Relaxed structures: amorphous SiO2/HfO2 with an oxide layer of 50% Ta and 50% Tm

Each slab has the added oxide between SiO2 below and HfO2 above. Learned potentials melted, quenched and relaxed it. DFT then relaxed only its middle, for up to 12 steps.

A slab (Hf24O112Si24Ta4Tm4), relaxed in r2SCAN:
168
Lattice="10.5 0 0 0 10.5 0 0 0 29" pbc="T T F"
O 7.79 6.24 5.123
O 10.41 6.859 5.113
O 4.939 6.402 5.175
O 6.233 4.165 5.348
O 9.533 4.225 5.453
O 2.525 7.428 5.498
O 0.733 9.463 5.484
O 2.498 0.951 5.663
O 7.831 2.153 5.745
Si 6.339 5.727 5.678
Si 9.263 5.832 5.705
O 10.414 1.648 5.769
Si 0.988 7.881 5.833
O 5.089 1.95 5.907
Si 1.001 0.464 6.111
Si 6.422 2.822 6.215
Si 9.294 2.764 6.179
Si 3.802 6.824 6.29
Si 3.625 1.691 6.574
O 2.949 3.075 7.061
O 3.467 5.588 7.323
O 6.349 5.993 7.285
O 9.305 6.053 7.33
O 4.55 7.909 7.255
O 0.857 7.606 7.436
O 0.977 0.293 7.717
O 1.061 4.887 7.672
O 3.947 0.714 7.808
O 9.174 3.035 7.802
O 6.599 3.22 7.802
O 7.126 8.416 7.76
Si 2.572 4.368 7.935
Si 5.906 7.375 7.99
Si 0.24 6.236 8.066
O 9.079 9.995 8.448
O 6.504 0.295 8.553
Si 7.905 3.385 8.78
Si 7.565 9.588 8.779
Si 4.97 0.503 9.046
Si 0.084 10.249 8.988
O 2.786 4.051 9.486
O 7.706 4.833 9.487
O 5.959 7.029 9.553
O 0.153 6.373 9.652
O 4.488 9.64 9.8
O 0.478 8.947 9.891
O 8.018 2.298 9.994
O 10.287 0.938 10.058
O 5.063 1.713 10.121
O 5.174 4.683 10.222
Si 6.471 5.618 10.224
O 7.818 10.1 10.48
Si 8.763 1.02 10.63
Si 0.008 7.599 10.707
Si 3.697 4.399 10.777
O 8.973 7.682 11.222
Si 4.071 9.56 11.377
O 3.011 5.663 11.499
Si 4.593 1.789 11.704
O 6.885 6.019 11.701
O 2.696 8.816 11.73
O 3.54 0.566 11.792
O 3.817 3.198 11.832
O 0.908 7.235 12.005
O 8.873 1.093 12.245
O 5.283 8.984 12.25
Si 8.134 6.808 12.399
Si 2.118 6.33 12.652
O 5.748 1.412 12.775
Tm 7.173 10.029 12.877
O 9.09 5.715 13.001
O 0.782 0.164 13.217
O 7.425 7.9 13.361
Ta 2.064 9.286 13.523
Si 9.877 0.935 13.62
O 3.068 7.248 13.65
O 1.449 5.366 13.757
O 10.043 2.385 14.245
O 8.961 10.24 14.281
Tm 5.251 7.995 14.384
O 3.465 9.946 14.427
O 3.614 2.29 14.47
Tm 9.94 4.564 14.488
O 5.992 9.962 14.663
O 1.103 8.272 14.844
Ta 5.022 1.146 14.901
O 6.562 2.13 15.389
O 6.151 6.299 15.621
Hf 2.074 6.366 15.616
O 9.746 6.728 15.654
Hf 9.741 8.894 15.728
O 8.142 4.678 15.783
O 0.945 4.556 16.108
O 3.587 4.861 16.051
O 3.909 7.355 16.128
O 7.828 8.318 16.14
Tm 2.526 2.945 16.197
O 0.249 0.062 16.263
Ta 8.009 6.516 16.552
O 4.305 1.084 16.654
Hf 7.446 3.107 16.831
Ta 4.862 5.951 17.042
O 1.637 6.629 17.537
O 5.825 4.021 17.647
O 9.434 3.462 17.766
O 9.891 8.691 17.782
O 6.554 6.614 18.047
O 2.416 9.155 18.042
O 5.618 9.339 18.018
O 2.299 3.955 18.142
O 2.119 1.294 18.184
Hf 0.472 4.957 18.186
O 9.093 6.159 18.2
Hf 0.651 10.301 18.158
Hf 4.008 10.399 18.286
O 7.317 1.917 18.473
O 4.154 6.654 18.771
O 9.922 0.815 19.282
Hf 2.33 7.604 19.368
Hf 5.837 7.996 19.395
O 4.368 1.456 19.499
Hf 9.159 2.54 19.523
Hf 5.827 2.933 19.524
Hf 9.541 7.7 19.516
Hf 2.535 2.685 19.587
O 0.671 6.357 19.765
O 0.529 3.567 19.932
O 7.703 8.555 19.964
O 0.682 8.946 19.985
O 4.037 8.971 20.038
O 7.568 3.802 20.12
O 4.123 3.906 20.067
O 2.363 2.531 21.671
O 5.861 2.53 21.671
O 9.362 2.53 21.672
O 2.36 7.781 21.672
O 5.862 7.781 21.674
O 9.362 7.781 21.674
O 2.366 5.056 21.864
O 5.862 5.055 21.867
O 9.363 5.054 21.87
O 2.363 10.306 21.867
O 5.865 10.305 21.866
O 9.362 10.305 21.871
Hf 0.614 3.942 22.155
Hf 4.113 3.941 22.155
Hf 7.611 3.942 22.155
Hf 0.613 9.191 22.158
Hf 4.113 9.193 22.156
Hf 7.612 9.191 22.16
Hf 2.364 1.278 23.254
Hf 5.863 1.276 23.254
Hf 9.363 1.277 23.256
Hf 2.364 6.526 23.254
Hf 5.862 6.526 23.256
Hf 9.364 6.526 23.256
O 0.613 2.568 23.625
O 4.113 2.57 23.627
O 7.609 2.569 23.626
O 0.613 7.816 23.629
O 4.109 7.82 23.626
O 7.612 7.819 23.631
O 0.613 0.129 23.681
O 4.114 0.13 23.68
O 7.612 0.129 23.685
O 0.616 5.377 23.68
O 4.114 5.379 23.683
O 7.611 5.38 23.68

A slab (Hf24O112Si24Ta4Tm4), relaxed in r2SCAN:
168
Lattice="10.5 0 0 0 10.5 0 0 0 29" pbc="T T F"
O 7.074 5.351 5.041
O 8.519 3.264 5.112
O 4.987 6.878 5.201
O 9.658 9.838 5.232
O 0.181 1.954 5.38
O 0.359 4.674 5.393
O 10.15 7.222 5.404
O 5.812 2.971 5.479
O 3.707 4.437 5.516
O 2.232 6.563 5.471
O 7.643 7.976 5.481
Si 7.146 3.866 5.709
Si 6.57 6.749 5.691
Si 9.993 3.36 5.803
Si 3.713 6.039 5.864
Si 9.18 8.419 5.908
Si 0.029 0.477 6.032
Si 0.732 6.16 5.972
O 3.584 1.677 6.124
Si 4.358 3.107 6.213
O 1.559 10.446 6.24
Si 2.772 0.63 7.082
O 7.267 3.893 7.334
O 6.54 6.491 7.28
O 9.819 3.483 7.415
O 9.779 0.637 7.476
O 3.912 6.239 7.468
O 9.44 8.628 7.527
O 0.684 6.24 7.602
O 3.672 9.899 7.684
O 4.418 3.445 7.783
O 2.139 1.494 8.311
Si 8.556 4.02 8.289
Si 5.299 6.483 8.291
O 8.817 5.601 8.612
Si 9.726 9.904 8.553
O 5.158 7.97 8.913
Si 10.365 6.016 8.969
Si 3.905 8.999 9.041
Si 4.594 3.856 9.341
O 2.592 8.047 9.345
O 5.449 5.272 9.369
O 0.635 10.115 9.398
Si 1.261 1.13 9.606
O 8.253 3.171 9.579
O 8.531 10.054 9.642
O 3.092 4.286 9.809
O 0.558 4.826 9.867
O 0.117 7.337 9.919
O 0.054 2.121 10.009
O 5.114 2.691 10.309
O 4.116 9.953 10.274
Si 1.595 7.66 10.524
O 2.352 1.329 10.817
Si 9.235 2.731 10.772
Si 1.905 4.692 10.767
Si 8.105 10.444 11.181
O 2.14 6.245 11.341
Tm 4.822 0.938 11.415
O 8.38 1.542 11.507
O 6.59 10.26 11.576
O 9.296 3.795 11.937
O 1.728 8.553 11.869
O 1.864 3.653 12.026
Si 1.961 2.036 12.238
O 9.284 9.803 12.162
O 0.501 1.449 12.564
Si 10.088 0.262 13.181
O 3.113 1.481 13.237
Ta 2.614 7.52 13.281
Tm 8.241 3.108 13.629
O 4.083 6.257 13.565
O 6.651 4.619 13.916
O 3.328 8.96 14.139
O 9.102 1.079 14.206
O 0.521 10.028 14.284
O 1.369 6.919 14.415
O 6.524 1.895 14.586
O 9.95 4.281 14.584
Ta 5.413 5.61 14.749
Tm 2.57 0.215 15.023
O 0.902 1.972 15.538
O 6.344 7.074 15.47
Si 0.034 3.326 15.742
O 8.974 7.836 15.654
Tm 10.384 6.229 15.756
Hf 10.022 0.465 15.982
Hf 6.464 1.069 16.243
O 4.766 4.728 16.255
O 9.109 2.761 16.424
Si 7.72 7.167 16.367
O 4.69 0.009 16.507
O 0.961 4.375 16.582
O 8.288 5.617 16.611
O 1.229 10.032 16.599
O 8.105 10.445 16.567
O 6.558 2.602 17.63
O 7.277 7.879 17.783
Hf 8.066 4.034 17.894
O 0.188 6.252 18.022
O 10.024 0.773 18.214
O 2.836 3.428 18.21
O 2.955 5.904 18.24
O 2.988 8.712 18.188
O 2.951 0.702 18.311
Hf 4.554 4.612 18.31
O 10.011 8.731 18.33
O 6.474 5.269 18.419
Ta 4.46 9.965 18.401
O 6.368 0.111 18.465
O 9.99 3.79 18.605
Ta 1.263 4.62 18.57
Hf 8.3 9.718 18.585
Hf 1.221 9.825 18.595
O 5.011 8.333 19.453
Hf 6.456 1.796 19.706
O 8.038 3.008 19.736
O 4.83 3.05 19.705
Hf 6.679 6.928 19.663
Hf 10.035 7.196 19.72
Hf 3.098 7.262 19.712
Hf 2.96 2.061 19.782
Hf 9.959 2.074 19.789
O 1.254 3.166 20.043
O 1.327 8.307 20.021
O 8.407 5.82 20.104
O 4.713 5.858 20.145
O 8.179 8.333 20.062
O 4.614 0.51 20.154
O 1.22 0.642 20.21
O 8.291 0.564 20.179
O 1.277 5.769 20.21
O 3.01 1.707 21.843
O 6.515 1.704 21.842
O 10.013 1.707 21.846
O 3.01 6.958 21.844
O 6.515 6.954 21.839
O 10.016 6.955 21.84
O 3.014 4.428 22.039
O 6.513 4.427 22.032
O 10.014 4.427 22.041
O 3.012 9.68 22.041
O 6.514 9.676 22.035
O 10.013 9.678 22.036
Hf 1.262 0.294 22.328
Hf 4.764 0.292 22.325
Hf 8.264 0.293 22.326
Hf 1.264 5.543 22.328
Hf 4.764 5.542 22.323
Hf 8.264 5.541 22.322
Hf 3.013 2.955 23.428
Hf 6.513 2.956 23.425
Hf 10.013 2.956 23.432
Hf 3.012 8.206 23.429
Hf 6.514 8.204 23.425
Hf 10.012 8.205 23.425
O 1.263 1.661 23.803
O 4.763 1.659 23.797
O 8.264 1.661 23.802
O 1.261 6.911 23.802
O 4.765 6.909 23.798
O 8.264 6.91 23.795
O 1.264 4.104 23.855
O 4.764 4.101 23.851
O 8.26 4.104 23.852
O 1.26 9.354 23.853
O 4.764 9.351 23.852
O 8.262 9.352 23.853

A slab (Hf24O112Si24Ta4Tm4), relaxed in r2SCAN:
168
Lattice="10.5 0 0 0 10.5 0 0 0 29" pbc="T T F"
O 1.726 0.815 5.112
O 8.563 4.352 5.165
O 8.873 7.211 5.245
O 9.904 9.843 5.233
O 4.494 1.259 5.311
O 7.326 1.817 5.436
O 9.898 2.016 5.47
O 2.766 3.223 5.493
O 5.592 3.574 5.717
Si 0.227 0.651 5.774
Si 2.967 1.622 5.804
Si 8.208 5.837 5.821
O 6.58 5.995 5.774
Si 8.563 2.838 5.851
Si 5.797 2.002 5.979
O 1.761 5.754 5.998
Si 9.53 8.482 6.061
Si 2.728 4.519 6.447
Si 5.654 4.928 6.582
O 0.451 7.987 6.615
O 4.114 5.325 6.708
Si 1.43 6.865 7.149
O 8.553 8.902 7.274
O 0.432 0.506 7.39
O 2.876 1.287 7.398
O 8.64 5.703 7.392
O 5.712 1.647 7.549
O 8.455 3.114 7.465
O 2.737 7.598 7.779
O 2.188 3.916 7.862
O 6.353 4.644 8.029
Si 7.969 4.474 8.239
O 4.331 9.714 8.265
Si 1.719 0.686 8.373
O 0.811 6.047 8.401
Si 5.386 0.43 8.621
O 6.681 10.021 8.692
Si 3.15 8.767 8.816
Si 8.082 9.222 8.771
O 1.871 9.718 8.934
Si 1.61 4.818 9.106
O 7.747 7.739 9.454
O 1.442 1.615 9.652
O 8.052 4.471 9.819
O 9.198 9.843 9.787
O 0.554 4.031 9.996
O 5.058 1.043 10.06
O 2.807 5.316 10.091
O 9.313 2.083 10.172
Si 0.325 2.493 10.44
O 3.266 8.358 10.406
O 5.412 5.413 10.482
O 4.205 3.149 10.781
Si 6.85 4.789 10.872
Si 4.018 4.715 10.966
Si 7.47 7.497 11.038
O 0.727 8.953 11.273
Si 9.685 9.422 11.279
Si 5.325 2.022 11.38
O 6.125 8.206 11.489
O 6.575 3.328 11.567
Si 2.3 8.821 11.617
O 7.595 5.989 11.663
O 8.726 8.234 11.814
O 6.624 0.982 11.982
Tm 8.448 2.089 12.025
O 0.484 2.364 12.069
O 2.612 10.306 12.331
O 9.479 0.074 12.429
O 3.825 4.992 12.592
O 4.38 1.718 12.743
O 2.469 7.738 12.807
Tm 6.489 9.584 12.919
Si 3.71 0.452 13.438
Tm 0.786 0.895 13.491
O 8.546 3.385 13.804
O 6.064 6.117 14.003
O 4.689 9.825 13.971
Ta 4.516 5.175 14.325
O 7.786 8.785 14.373
O 0.697 9.198 14.46
O 2.679 0.882 14.657
Ta 2.117 7.823 14.669
O 9.747 1.174 15.026
O 5.63 3.768 15.07
O 3.914 6.91 15.085
O 1.214 6.355 15.152
Tm 7.714 6.583 15.162
Hf 9.338 9.535 15.24
Ta 8.982 3.017 15.503
O 0.23 3.795 15.587
O 3.11 4.463 15.556
O 2.892 8.879 16.104
O 7.283 1.924 16.159
O 9.245 7.772 16.223
Si 5.844 2.746 16.295
O 8.182 4.697 16.266
O 4.553 1.844 16.488
Ta 1.545 4.768 16.572
Hf 3.214 0.37 16.656
O 6.484 7.371 16.803
Hf 4.477 7.794 17.005
O 8.637 10.11 17.025
O 4.776 9.821 17.414
O 3.271 6.297 17.635
O 1.605 0.039 17.736
O 0.606 6.01 17.673
O 9.108 2.757 17.849
O 6.15 3.475 17.756
O 1.526 3.366 17.871
Hf 8.176 8.224 17.895
Hf 8.043 1.019 18.29
Hf 8.04 4.531 18.415
O 8.435 6.443 18.756
O 7.077 9.552 18.971
O 9.835 8.483 19.083
O 4.513 8.058 19.208
O 9.692 0.872 19.339
O 4.239 1.255 19.273
Hf 0.3 2.759 19.341
Hf 0.747 9.94 19.418
Hf 5.193 10.04 19.44
Hf 10.495 6.436 19.481
Hf 5.24 3.021 19.577
O 9.693 4.474 19.628
Hf 3.341 6.337 19.617
O 6.767 1.38 19.845
O 4.199 4.628 19.763
O 6.887 4.378 19.989
O 1.653 5.173 20.003
O 1.714 8.062 19.956
O 1.54 1.278 20.062
O 0.346 2.974 21.607
O 5.596 2.974 21.613
O 0.344 6.476 21.608
O 5.594 6.477 21.613
O 0.344 9.974 21.608
O 5.593 9.975 21.614
O 2.875 2.975 21.806
O 8.123 2.976 21.81
O 2.873 6.475 21.807
O 8.121 6.478 21.811
O 2.872 9.975 21.807
O 8.121 9.976 21.81
Hf 1.761 1.226 22.091
Hf 7.01 1.226 22.099
Hf 1.762 4.723 22.091
Hf 7.012 4.726 22.097
Hf 1.76 8.225 22.091
Hf 7.008 8.226 22.1
Hf 4.347 2.974 23.197
Hf 9.599 2.975 23.195
Hf 4.345 6.474 23.197
Hf 9.597 6.476 23.194
Hf 4.344 9.975 23.198
Hf 9.597 9.975 23.195
O 0.392 1.226 23.562
O 3.2 1.226 23.62
O 5.641 1.225 23.57
O 8.452 1.226 23.623
O 0.393 4.723 23.562
O 3.201 4.725 23.621
O 5.641 4.724 23.567
O 8.453 4.728 23.622
O 0.392 8.226 23.565
O 3.199 8.225 23.619
O 5.64 8.225 23.572
O 8.452 8.227 23.623

A slab (Hf24O112Si24Ta4Tm4), relaxed in r2SCAN:
168
Lattice="10.5 0 0 0 10.5 0 0 0 29" pbc="T T F"
O 0.976 9.902 5.048
O 9.453 1.031 5.056
O 2.692 1.472 5.069
O 3.424 9.337 5.241
O 3.265 4.152 5.291
O 4.354 6.725 5.314
O 9.105 8.671 5.255
O 8.498 3.562 5.438
Si 9.963 10.041 5.568
O 0.69 3.065 5.687
O 5.934 4.643 5.726
Si 2.359 10.477 5.663
Si 2.338 2.895 5.819
O 8.193 6.123 5.782
Si 9.647 2.476 5.851
Si 4.397 5.188 5.929
Si 4.208 8.184 6.061
Si 7.524 4.675 6.166
O 5.645 8.907 6.34
Si 8.807 7.499 6.388
O 9.979 10.101 7.19
O 2.252 0.192 7.295
O 10.143 7.243 7.251
O 9.347 2.107 7.414
O 2.799 2.696 7.375
O 3.351 7.867 7.414
O 7.481 0.161 7.542
O 3.961 5.355 7.498
O 7.769 8.031 7.495
Si 6.704 9.219 7.525
O 7.533 4.379 7.753
Si 9.003 0.622 7.971
Si 2.952 1.328 8.24
Si 3.072 6.487 8.25
O 1.5 6.109 8.383
O 4.458 0.77 8.504
Si 0.403 7.219 8.723
O 5.881 9.116 8.92
O 9.566 0.651 9.445
Si 7.369 4.752 9.353
O 1.905 1.253 9.545
O 1.387 8.266 9.647
Si 4.913 10.175 9.636
O 7.365 6.342 9.832
O 3.56 6.791 9.782
O 9.839 6.76 9.781
O 6.02 4.118 9.918
O 8.729 4.105 10
Si 0.426 1.058 10.266
O 3.676 9.411 10.349
Si 2.8 8.056 10.493
O 5.689 0.6 10.681
Si 8.537 7.138 10.66
O 8.526 8.787 10.724
O 0.104 2.479 10.912
Si 9.723 3.788 11.206
O 0.228 10.402 11.407
O 0.416 4.87 11.489
Tm 4.987 3.974 11.682
O 8.13 0.646 11.795
Si 9.18 9.89 11.777
Si 6.537 0.736 12.038
O 2.791 7.672 12.11
O 2.994 4.39 12.182
O 8.759 6.615 12.155
O 6.206 2.295 12.514
O 8.884 3.651 12.586
Si 1.505 4.591 12.639
O 5.995 10.2 13.134
O 6.067 4.836 13.204
O 9.3 9.279 13.246
O 0.959 3.367 13.578
O 1.37 6.015 13.563
Hf 7.352 3.547 13.707
Si 2.412 7.307 13.653
Tm 9.896 7.401 13.664
O 1.532 8.533 14.251
O 7.423 1.758 14.817
Tm 5.713 0.481 14.991
O 4.406 2.137 14.962
O 3.368 6.964 14.988
Si 0.784 2.873 15.093
O 8.679 6.755 15.242
O 1.671 1.524 15.436
O 9.762 2.712 15.59
O 7.496 4.141 15.866
O 1.617 3.99 15.95
Tm 2.541 8.845 16.135
Ta 3.295 1.995 16.413
O 3.973 0.106 16.453
Ta 7.746 5.948 16.542
Ta 8.12 2.151 16.554
Hf 2.637 5.528 16.597
O 6.235 7.046 16.734
O 1.326 7.156 16.653
O 6.83 0.61 16.926
O 3.953 3.816 16.877
O 9.333 1.46 17.907
O 9.144 6.01 17.864
O 1.921 1.625 18.14
O 7.192 2.853 18.083
O 4.187 5.822 18.135
O 4.352 8.711 18.148
O 4.581 1.905 18.238
O 1.708 9.178 18.212
O 9.725 9.025 18.322
Hf 5.521 0.002 18.437
Hf 5.374 3.852 18.422
O 1.582 5.453 18.351
O 6.726 5.451 18.473
Hf 0.33 7.236 18.48
O 6.81 8.827 18.527
Hf 0.336 0.259 18.701
Ta 5.604 7.23 18.716
Hf 2.954 2.007 19.845
Hf 8.23 2.122 19.837
Hf 2.988 8.944 19.84
O 4.079 0.138 19.943
O 4.138 3.8 19.931
O 9.344 3.751 19.878
Hf 2.831 5.408 19.896
Hf 8.275 5.388 19.89
Hf 8.333 9.007 19.86
O 6.808 0.389 20.05
O 4.17 7.231 20.14
O 9.356 7.184 20.07
O 9.396 0.305 20.16
O 1.561 7.286 20.196
O 1.568 0.252 20.328
O 6.788 3.692 20.344
O 6.78 7.155 20.303
O 1.734 3.666 20.365
O 2.714 1.984 21.957
O 7.964 1.984 21.959
O 2.713 5.478 21.956
O 7.963 5.48 21.96
O 2.712 8.983 21.953
O 7.961 8.981 21.958
O 5.435 1.979 22.147
O 5.434 8.977 22.15
O 0.186 1.987 22.154
O 0.184 5.482 22.151
O 5.435 5.476 22.152
O 0.184 8.983 22.153
Hf 1.3 0.234 22.439
Hf 6.551 0.229 22.44
Hf 1.303 3.735 22.442
Hf 6.553 3.728 22.44
Hf 1.298 7.232 22.437
Hf 6.549 7.228 22.441
Hf 3.968 1.978 23.541
Hf 9.216 1.983 23.544
Hf 3.964 5.476 23.541
Hf 9.216 5.48 23.544
Hf 3.962 8.977 23.538
Hf 9.213 8.981 23.543
O 2.67 0.229 23.913
O 7.919 0.232 23.915
O 2.672 3.732 23.917
O 7.922 3.732 23.917
O 2.668 7.233 23.908
O 7.918 7.234 23.916
O 5.112 0.228 23.962
O 10.361 0.233 23.965
O 5.114 3.725 23.966
O 10.364 3.734 23.97
O 5.109 7.226 23.965
O 10.36 7.23 23.966

A slab (Hf24O112Si24Ta4Tm4), relaxed in r2SCAN:
168
Lattice="10.5 0 0 0 10.5 0 0 0 29" pbc="T T F"
O 9.097 1.572 5.093
O 8.231 4.339 5.182
O 7.171 6.848 5.183
O 8.261 9.441 5.239
O 0.413 10.182 5.482
Si 9.341 0.075 5.744
O 3.192 10.084 5.834
Si 8.939 3.014 5.885
O 5.529 4.785 5.854
Si 7.1 5.345 5.864
Si 7.196 8.347 5.871
O 5.653 8.899 5.889
O 5.599 0.946 6.067
O 2.897 3.779 6.306
O 10.487 3.394 6.396
Si 4.717 10.113 6.454
Si 1.708 10.411 6.466
O 1.726 1.472 6.905
O 7.702 2.66 6.909
Si 4.393 4.19 6.912
Si 1.526 3.075 6.97
Si 6.295 1.896 7.206
O 9.164 0.213 7.362
O 7.541 5.536 7.423
O 7.702 8.119 7.4
O 5.116 2.912 7.608
O 1.435 9.415 7.722
O 4.138 5.215 8.145
O 4.487 10.1 8.063
O 6.744 0.899 8.397
Si 7.386 6.855 8.367
O 1.603 3.578 8.503
Si 8.28 0.438 8.682
O 5.848 6.997 8.866
O 3.044 7.653 8.856
Si 4.287 6.553 9.048
Si 2.161 9.043 9.161
O 9.063 1.723 9.252
O 8.324 6.691 9.68
Si 4.737 10.32 9.691
O 8.194 9.819 9.821
Si 1.295 3.136 10.073
O 0.834 9.403 10.101
O 3.207 9.942 10.061
O 5.742 9.203 10.317
O 5.184 1.238 10.414
O 1.579 1.543 10.364
O 4.158 6.042 10.552
O 10.27 3.385 10.682
Si 9.186 2.158 10.791
O 2.293 4.088 10.895
Si 0.875 0.226 11.093
Si 7.173 9.471 11.054
O 7.656 2.459 11.308
Si 8.401 6.748 11.307
Si 3.086 5.351 11.51
O 9.918 0.889 11.562
Si 6.241 1.638 11.634
O 9.888 6.373 11.834
O 7.92 8.243 11.781
O 2.024 6.522 11.908
O 6.864 0.187 12.091
O 7.358 5.758 12.057
O 1.521 10.083 12.43
O 5.358 2.505 12.674
O 3.987 4.815 12.71
Si 0.687 6.39 12.813
Si 4.728 3.709 13.595
Si 6.825 6.003 13.585
O 1.002 5.099 13.775
O 5.816 7.197 13.772
O 0.461 7.707 13.782
O 6.14 4.5 14.079
Ta 1.501 9.477 14.246
O 8.122 6.031 14.619
O 1.471 0.802 14.732
O 4.969 0.861 14.837
O 3.641 3.368 14.752
O 3.117 8.963 14.809
O 8.081 0.637 14.885
Tm 9.986 1.534 15.462
O 8.937 3.33 15.505
Ta 1.896 4.834 15.504
O 3.261 6.024 15.459
Tm 9.598 7.439 15.572
Tm 4.772 7.605 15.551
Ta 6.497 0.715 15.807
O 0.208 9.337 15.779
Tm 3.164 1.524 15.927
Hf 7.36 4.326 15.895
O 1.203 3.008 16.032
O 0.53 6.032 16.137
O 6.148 9.389 16.268
O 6.232 2.664 16.354
O 6.126 6.013 16.367
O 2.404 0.072 17.516
O 10.296 1.068 17.608
O 2.15 4.78 17.721
O 9.848 7.755 17.723
O 7.394 0.842 17.849
O 4.977 0.904 17.808
O 2.925 2.455 17.896
O 4.707 7.827 17.876
Hf 0.764 9.536 17.944
O 7.437 4.301 17.961
O 1.929 7.839 17.969
Hf 0.837 2.816 18.136
O 4.981 4.223 18.14
O 10.141 4.423 18.065
O 7.216 7.829 18.159
Hf 5.947 6.122 18.345
Hf 0.697 6.188 18.293
Hf 5.971 9.49 18.337
Ta 5.935 2.578 18.408
Hf 3.261 0.839 19.305
Hf 8.712 0.877 19.433
Hf 3.342 4.245 19.387
O 9.769 9.659 19.411
Hf 8.731 4.389 19.541
Hf 3.296 7.854 19.457
Hf 8.643 7.895 19.504
O 4.442 9.625 19.646
O 9.755 2.568 19.654
O 4.385 6.085 19.665
O 4.599 2.456 19.812
O 9.75 6.194 19.778
O 7.22 2.574 19.865
O 1.931 6.086 19.939
O 1.887 9.681 19.856
O 7.265 9.68 19.936
O 1.881 2.661 19.951
O 7.244 6.014 19.951
O 3.098 0.855 21.575
O 8.35 0.863 21.582
O 3.1 4.359 21.577
O 8.35 4.353 21.582
O 3.1 7.857 21.581
O 8.349 7.857 21.581
O 0.571 0.857 21.771
O 5.822 0.858 21.771
O 0.572 4.358 21.773
O 5.822 4.356 21.775
O 0.571 7.858 21.774
O 5.823 7.856 21.776
Hf 1.687 2.608 22.057
Hf 6.94 2.607 22.067
Hf 1.688 6.108 22.063
Hf 6.937 6.106 22.065
Hf 1.687 9.607 22.061
Hf 6.937 9.608 22.062
Hf 4.35 0.856 23.161
Hf 9.603 0.857 23.166
Hf 4.35 4.355 23.163
Hf 9.603 4.356 23.166
Hf 4.351 7.856 23.164
Hf 9.602 7.857 23.165
O 3.056 2.608 23.53
O 8.307 2.61 23.545
O 3.056 6.107 23.538
O 8.307 6.108 23.538
O 3.056 9.611 23.536
O 8.307 9.611 23.536
O 0.251 2.606 23.586
O 5.498 2.605 23.589
O 0.249 6.107 23.589
O 5.498 6.105 23.589
O 0.249 9.607 23.589
O 5.497 9.606 23.587
